Relaxed structures from a DFT study of these cases:
- the reaction Al(PMe3)* + PMe3(g) → Al(PMe3)2* at a top Al atom (originally bonded to 2 O and 2 F) on amorphous Al2O3 with 7.2 F per nm²
- the reaction Al(PMe3)2* + 3 F* → Al vacancy + AlF3(PMe3)2(g) at a top Al atom (originally bonded to 2 O and 2 F) on amorphous Al2O3 with 7.2 F per nm²
- the reaction Al* + 3 F* → Al vacancy + AlF3(g) at a top Al atom (originally bonded to 2 O and 2 F) on amorphous Al2O3 with 7.2 F per nm²
- the reaction Al* + 3 F* + 2 PMe3(g) → Al vacancy + AlF3(PMe3)2(g) at a top Al atom (originally bonded to 2 O and 2 F) on amorphous Al2O3 with 7.2 F per nm²
- a top Al atom (originally bonded to 2 O and 2 F) carrying 1 PMe3 on amorphous Al2O3 with 7.2 F per nm²
- a top Al atom (originally bonded to 2 O and 2 F) carrying 2 PMe3 on amorphous Al2O3 with 7.2 F per nm²

They can include metastable forms and reference structures, such as a clean host or a free molecule. Learned potentials proposed many of the starting structures, and made any amorphous part.

A slab (Al36C6F8H24O53P2), relaxed in r2SCAN+rVV10 with the first 52 atoms held:
129
Lattice="10.3634 0 0 -0.0736 10.699 0 0 0 30" pbc="T T F"
H 0.559 4.656 6
H 9.607 0.713 6.199
H 5.632 10.403 6.731
O 0.467 5.129 6.829
O 9.748 10.666 6.761
H 9.216 6.821 7.071
O 5.081 10.394 7.52
H 5.85 3.325 7.611
H 1.074 0.032 7.696
O 8.667 6.339 7.703
O 9.895 2.857 7.856
O 7.309 9.059 7.923
O 7.394 1.112 8.008
O 5.21 2.731 8.013
O 2.407 3.369 8.13
Al 9.449 4.684 8.081
Al 1.776 5.05 8.104
O 2.843 6.349 8.106
Al 8.641 10.293 8.097
O 1.708 0.529 8.281
Al 1.059 2.227 8.485
Al 5.694 1.061 8.626
O 7.882 4.029 8.639
O 9.609 8.793 8.656
Al 8.473 2.212 8.85
Al 5.698 9.097 8.78
Al 8.071 7.672 8.858
O 3.776 9.044 9.201
Al 3.864 3.176 9.336
O 0.419 4.942 9.326
O 9.387 0.712 9.424
Al 3.141 7.388 9.432
O 4.031 1.361 9.509
O 6.329 7.542 9.528
Al 2.936 10.63 9.5
O 5.972 10.427 9.972
Al 6.879 4.149 10.114
O 0.801 2.328 10.245
O 5.134 4.168 10.174
Al 10.305 8.272 10.16
O 1.593 7.613 10.329
O 9.011 7.104 10.36
O 7.605 2.534 10.503
O 2.728 4.054 10.619
Al 0.226 0.58 10.739
O 4.096 6.629 10.674
Al 0.954 4.024 10.781
O 1.936 10.629 10.955
O 7.274 5.504 11.122
Al 5.875 6.843 11.183
O 9.971 9.604 11.252
Al 4.009 4.947 11.604
Al 5.962 10.066 11.621
Al 8.892 5.869 11.663
O 10 4.427 11.893
Al 8.039 1.842 12.091
Al 1.979 7.364 12.056
O 9.753 1.29 12.22
O 6.385 8.416 12.229
O 2.33 5.745 12.388
O 4.433 10.523 12.374
O 6.914 0.554 12.592
O 5.28 5.882 12.581
O 0.328 7.533 12.703
Al 2.631 10.425 12.767
Al 10.04 9.19 12.945
O 2.794 8.543 13.143
O 2.32 1.555 13.235
O 3.737 4.025 13.188
O 7.861 3.13 13.269
O 8.687 5.894 13.428
Al 0.553 1.313 13.583
O 0.881 10.281 13.609
Al 9.492 4.22 13.777
Al 5.404 0.322 13.874
Al 7.059 8.423 13.949
Al 3.541 2.545 13.998
Al 2.355 5.026 14.014
O 8.803 8.541 13.972
O 5.22 2.034 14.298
Al 5.179 5.885 14.293
Al 9.993 6.828 14.279
O 0.617 5.253 14.382
O 10.254 2.614 14.518
Al 6.705 3.067 14.62
F 3.711 10.663 14.619
O 3.472 6.274 14.792
Al 2.786 7.916 14.827
O 6.445 9.936 14.819
O 6.463 7.037 14.855
O 6.043 4.597 15.118
F 2.626 3.471 15.216
F 1.059 7.722 15.178
F 9.117 0.266 15.283
O 8.585 4.247 15.464
Al 7.497 5.684 15.713
O 7.456 1.951 15.815
F 9.036 6.745 15.815
Al 9.134 2.631 15.901
Al 7.505 0.171 16.019
F 3.362 8.671 16.188
H 0.228 9.242 16.564
H 3.853 1.991 16.712
H 3.332 0.285 16.799
C 3.843 1.09 17.323
H 0.568 0.107 17.353
F 9.786 2.244 17.386
F 7.119 5.775 17.35
C 0.122 9.792 17.495
P 5.549 0.593 17.724
H 8.761 7.478 17.83
P 8.736 9.877 17.952
H 5.928 2.939 18.057
H 3.324 1.324 18.256
H 0.689 9.289 18.282
H 4.71 9.127 18.399
C 8.337 8.201 18.521
H 7.267 8.009 18.558
C 6.08 2.057 18.682
H 7.136 2.024 18.937
C 5.138 9.973 18.941
H 9.206 1.153 19.286
H 6.041 9.641 19.448
C 8.864 0.142 19.501
H 8.771 8.046 19.511
H 5.484 2.161 19.592
H 4.42 10.323 19.685
H 7.894 0.174 19.992
H 9.501 10.35 20.169

A slab (Al36C6F8H24O53P2), relaxed in r2SCAN+rVV10 with the first 52 atoms held:
129
Lattice="10.3634 0 0 -0.0736 10.699 0 0 0 30" pbc="T T F"
H 0.559 4.656 6
H 9.607 0.713 6.199
H 5.632 10.403 6.731
O 0.467 5.129 6.829
O 9.748 10.666 6.761
H 9.216 6.821 7.071
O 5.081 10.394 7.52
H 5.85 3.325 7.611
H 1.074 0.032 7.696
O 8.667 6.339 7.703
O 9.895 2.857 7.856
O 7.309 9.059 7.923
O 7.394 1.112 8.008
O 5.21 2.731 8.013
O 2.407 3.369 8.13
Al 9.449 4.684 8.081
Al 1.776 5.05 8.104
O 2.843 6.349 8.106
Al 8.641 10.293 8.097
O 1.708 0.529 8.281
Al 1.059 2.227 8.485
Al 5.694 1.061 8.626
O 7.882 4.029 8.639
O 9.609 8.793 8.656
Al 8.473 2.212 8.85
Al 5.698 9.097 8.78
Al 8.071 7.672 8.858
O 3.776 9.044 9.201
Al 3.864 3.176 9.336
O 0.419 4.942 9.326
O 9.387 0.712 9.424
Al 3.141 7.388 9.432
O 4.031 1.361 9.509
O 6.329 7.542 9.528
Al 2.936 10.63 9.5
O 5.972 10.427 9.972
Al 6.879 4.149 10.114
O 0.801 2.328 10.245
O 5.134 4.168 10.174
Al 10.305 8.272 10.16
O 1.593 7.613 10.329
O 9.011 7.104 10.36
O 7.605 2.534 10.503
O 2.728 4.054 10.619
Al 0.226 0.58 10.739
O 4.096 6.629 10.674
Al 0.954 4.024 10.781
O 1.936 10.629 10.955
O 7.274 5.504 11.122
Al 5.875 6.843 11.183
O 9.971 9.604 11.252
Al 4.009 4.947 11.604
Al 8.889 5.874 11.675
Al 5.933 10.089 11.65
O 10.027 4.457 11.891
Al 1.977 7.364 12.038
Al 8.08 1.857 12.083
O 9.79 1.293 12.22
O 6.366 8.448 12.25
O 2.365 5.771 12.412
O 6.979 0.543 12.569
O 5.287 5.883 12.586
O 4.456 10.563 12.567
O 0.339 7.553 12.721
Al 2.608 10.454 12.685
Al 10.05 9.214 12.952
O 2.806 8.582 13.052
O 2.367 1.546 13.176
O 7.993 3.165 13.237
O 3.693 3.966 13.151
O 8.732 5.913 13.447
Al 0.626 1.347 13.558
O 0.902 10.299 13.609
Al 9.549 4.205 13.773
Al 5.566 0.528 13.908
O 5.464 2.277 14.022
Al 3.658 2.463 14.025
Al 2.424 4.972 14.013
Al 7.07 8.544 13.978
O 8.804 8.662 13.997
Al 5.246 5.965 14.3
Al 10.089 6.784 14.278
O 0.678 5.223 14.38
O 10.315 2.613 14.52
Al 6.862 3.217 14.613
Al 2.848 7.909 14.706
O 3.526 6.279 14.785
F 3.987 0.729 14.926
O 6.515 7.129 14.856
O 6.494 10.073 14.896
O 6.116 4.704 15.133
F 2.712 3.434 15.224
F 1.16 7.702 15.158
O 8.593 4.22 15.429
F 9.184 0.486 15.612
Al 7.579 5.744 15.691
F 9.133 6.748 15.8
F 3.578 8.914 15.791
O 7.426 2.036 15.861
Al 9.181 2.565 15.906
Al 7.458 0.288 16.189
H 9.903 8.775 16.331
H 3.752 2.097 16.799
H 5.171 3.128 17.09
H 0.476 9.976 17.21
F 7.23 5.884 17.336
C 10.126 9.159 17.317
F 9.831 2.436 17.437
C 4.545 2.335 17.5
H 3.537 10.127 17.536
P 5.521 0.842 17.854
H 0.181 8.366 17.938
P 8.617 9.826 18.053
H 7.498 7.67 18.186
H 4.087 2.691 18.425
C 4.183 10.348 18.384
H 4.645 9.412 18.696
C 7.787 8.453 18.892
H 9.831 1.031 19.005
H 3.673 0.065 19.209
H 7.112 2.018 19.274
C 9.396 0.119 19.413
C 6.281 1.332 19.443
H 6.894 8.815 19.402
H 8.462 8.017 19.632
H 10.102 10.207 19.873
H 6.64 0.454 19.977
H 5.531 1.828 20.061
H 8.66 0.374 20.168

A slab (Al36C6F8H24O53P2), relaxed in r2SCAN+rVV10 with the first 52 atoms held:
129
Lattice="10.3634 0 0 -0.0736 10.699 0 0 0 30" pbc="T T F"
H 0.559 4.656 6
H 9.607 0.713 6.199
H 5.632 10.403 6.731
O 0.467 5.129 6.829
O 9.748 10.666 6.761
H 9.216 6.821 7.071
O 5.081 10.394 7.52
H 5.85 3.325 7.611
H 1.074 0.032 7.696
O 8.667 6.339 7.703
O 9.895 2.857 7.856
O 7.309 9.059 7.923
O 7.394 1.112 8.008
O 5.21 2.731 8.013
O 2.407 3.369 8.13
Al 9.449 4.684 8.081
Al 1.776 5.05 8.104
O 2.843 6.349 8.106
Al 8.641 10.293 8.097
O 1.708 0.529 8.281
Al 1.059 2.227 8.485
Al 5.694 1.061 8.626
O 7.882 4.029 8.639
O 9.609 8.793 8.656
Al 8.473 2.212 8.85
Al 5.698 9.097 8.78
Al 8.071 7.672 8.858
O 3.776 9.044 9.201
Al 3.864 3.176 9.336
O 0.419 4.942 9.326
O 9.387 0.712 9.424
Al 3.141 7.388 9.432
O 4.031 1.361 9.509
O 6.329 7.542 9.528
Al 2.936 10.63 9.5
O 5.972 10.427 9.972
Al 6.879 4.149 10.114
O 0.801 2.328 10.245
O 5.134 4.168 10.174
Al 10.305 8.272 10.16
O 1.593 7.613 10.329
O 9.011 7.104 10.36
O 7.605 2.534 10.503
O 2.728 4.054 10.619
Al 0.226 0.58 10.739
O 4.096 6.629 10.674
Al 0.954 4.024 10.781
O 1.936 10.629 10.955
O 7.274 5.504 11.122
Al 5.875 6.843 11.183
O 9.971 9.604 11.252
Al 4.009 4.947 11.604
Al 5.955 10.056 11.618
Al 8.887 5.888 11.665
O 10.006 4.474 11.88
Al 8.057 1.822 12.083
Al 1.979 7.361 12.06
O 6.397 8.416 12.242
O 9.757 1.243 12.256
O 2.337 5.743 12.391
O 4.425 10.536 12.363
O 6.909 0.539 12.597
O 5.283 5.883 12.585
O 0.318 7.535 12.698
Al 2.618 10.42 12.746
Al 10.048 9.192 12.932
O 2.829 8.525 13.135
O 7.875 3.122 13.23
O 3.734 4.015 13.183
O 2.351 1.497 13.351
O 8.689 5.926 13.441
O 0.933 10.225 13.556
Al 0.522 1.255 13.708
Al 9.534 4.264 13.739
Al 5.41 0.344 13.838
Al 3.567 2.551 14.027
Al 2.359 5.034 14.023
Al 7.076 8.418 13.961
O 8.821 8.605 14.023
Al 5.192 5.878 14.298
Al 10.012 6.858 14.294
O 5.26 2.04 14.353
O 0.046 2.818 14.359
O 0.636 5.333 14.403
Al 6.813 3.082 14.642
F 3.822 10.599 14.684
O 3.489 6.28 14.798
Al 2.806 7.928 14.826
O 6.417 9.926 14.834
O 6.487 7.027 14.867
O 6.049 4.583 15.124
F 9.81 0.724 15.203
F 1.069 7.777 15.181
F 2.684 3.511 15.256
O 8.539 4.133 15.413
O 7.564 1.818 15.746
Al 9.3 2.495 15.749
Al 7.526 5.635 15.696
F 9.048 6.708 15.832
Al 7.104 0.196 16.166
F 3.347 8.639 16.235
H 0.017 9.212 16.426
H 3.459 1.937 16.655
H 3.129 0.183 16.768
H 0.466 0 17.31
C 3.533 1.052 17.283
F 9.903 2.356 17.314
F 7.162 5.722 17.345
C 10.29 9.718 17.382
P 5.255 0.739 17.744
H 5.679 3.102 17.779
H 8.375 7.541 17.763
P 8.554 9.935 17.814
H 2.978 1.252 18.203
H 0.403 9.118 18.161
H 6.915 8.227 18.428
C 7.999 8.324 18.418
C 5.756 2.305 18.524
H 4.523 9.312 18.601
H 6.79 2.283 18.862
H 9.076 1.29 18.978
C 4.952 10.204 19.063
C 8.707 0.31 19.282
H 5.097 2.541 19.361
H 8.39 8.16 19.424
H 5.882 9.932 19.557
H 7.74 0.405 19.771
H 4.253 10.593 19.806
H 9.335 10.555 19.984

A slab (Al36C6F8H24O53P2), relaxed in r2SCAN+rVV10 with the first 52 atoms held:
129
Lattice="10.3634 0 0 -0.0736 10.699 0 0 0 30" pbc="T T F"
H 0.559 4.656 6
H 9.607 0.713 6.199
H 5.632 10.403 6.731
O 0.467 5.129 6.829
O 9.748 10.666 6.761
H 9.216 6.821 7.071
O 5.081 10.394 7.52
H 5.85 3.325 7.611
H 1.074 0.032 7.696
O 8.667 6.339 7.703
O 9.895 2.857 7.856
O 7.309 9.059 7.923
O 7.394 1.112 8.008
O 5.21 2.731 8.013
O 2.407 3.369 8.13
Al 9.449 4.684 8.081
Al 1.776 5.05 8.104
O 2.843 6.349 8.106
Al 8.641 10.293 8.097
O 1.708 0.529 8.281
Al 1.059 2.227 8.485
Al 5.694 1.061 8.626
O 7.882 4.029 8.639
O 9.609 8.793 8.656
Al 8.473 2.212 8.85
Al 5.698 9.097 8.78
Al 8.071 7.672 8.858
O 3.776 9.044 9.201
Al 3.864 3.176 9.336
O 0.419 4.942 9.326
O 9.387 0.712 9.424
Al 3.141 7.388 9.432
O 4.031 1.361 9.509
O 6.329 7.542 9.528
Al 2.936 10.63 9.5
O 5.972 10.427 9.972
Al 6.879 4.149 10.114
O 0.801 2.328 10.245
O 5.134 4.168 10.174
Al 10.305 8.272 10.16
O 1.593 7.613 10.329
O 9.011 7.104 10.36
O 7.605 2.534 10.503
O 2.728 4.054 10.619
Al 0.226 0.58 10.739
O 4.096 6.629 10.674
Al 0.954 4.024 10.781
O 1.936 10.629 10.955
O 7.274 5.504 11.122
Al 5.875 6.843 11.183
O 9.971 9.604 11.252
Al 4.009 4.947 11.604
Al 5.916 10.065 11.63
Al 8.9 5.888 11.685
O 10.02 4.451 11.902
Al 8.052 1.833 12.077
Al 1.937 7.365 12.053
O 9.767 1.305 12.208
O 6.396 8.435 12.191
O 2.393 5.796 12.449
O 4.42 10.537 12.498
O 6.925 0.548 12.559
O 5.29 5.895 12.617
O 0.237 7.466 12.687
Al 2.569 10.416 12.679
Al 9.988 9.174 12.949
O 2.672 8.606 13.049
O 3.667 3.906 13.104
O 2.306 1.512 13.15
O 7.981 3.12 13.275
O 8.76 5.839 13.512
Al 0.586 1.281 13.557
O 0.831 10.259 13.619
Al 9.621 4.062 13.763
Al 5.492 0.489 13.862
Al 3.594 2.415 13.984
Al 2.504 4.946 14.028
Al 6.966 8.587 13.97
O 8.685 8.778 13.954
O 5.389 2.231 14.066
O 0.735 5.071 14.35
Al 5.256 6.162 14.336
Al 10.291 6.656 14.29
F 4.779 8.167 14.27
O 10.307 2.522 14.56
Al 6.778 3.17 14.604
Al 3.056 7.95 14.727
F 3.907 0.587 14.815
O 3.522 6.184 14.886
O 6.742 7.107 14.912
O 6.429 10.108 14.886
O 6.222 4.773 15.027
Al 7.816 5.708 15.085
F 1.247 7.578 15.061
F 2.766 3.357 15.247
O 8.691 4.19 15.46
F 9.122 0.525 15.641
F 9.248 6.696 15.769
O 7.356 2.054 15.891
Al 9.144 2.5 15.936
Al 7.394 0.28 16.148
F 3.128 8.888 16.122
H 10.229 9.037 16.161
H 4.076 2.319 16.939
H 3.336 0.708 16.995
C 10.223 9.263 17.221
H 7.189 7.538 17.273
H 0.389 10.206 17.362
C 3.959 1.417 17.537
F 9.691 2.334 17.514
H 0.358 8.465 17.774
P 8.523 9.491 17.795
P 5.569 0.657 17.886
C 7.82 7.834 18.111
H 8.625 7.109 18.234
H 4.467 9.23 18.238
H 3.487 1.685 18.486
H 6.287 2.84 18.522
C 4.979 9.933 18.9
C 6.286 1.88 19.039
H 7.213 7.854 19.016
H 7.318 1.651 19.297
H 9.335 0.456 19.366
H 5.826 9.436 19.366
C 8.799 10.172 19.466
H 4.287 10.259 19.679
H 5.685 1.96 19.947
H 9.478 9.51 20.009
H 7.87 10.262 20.025
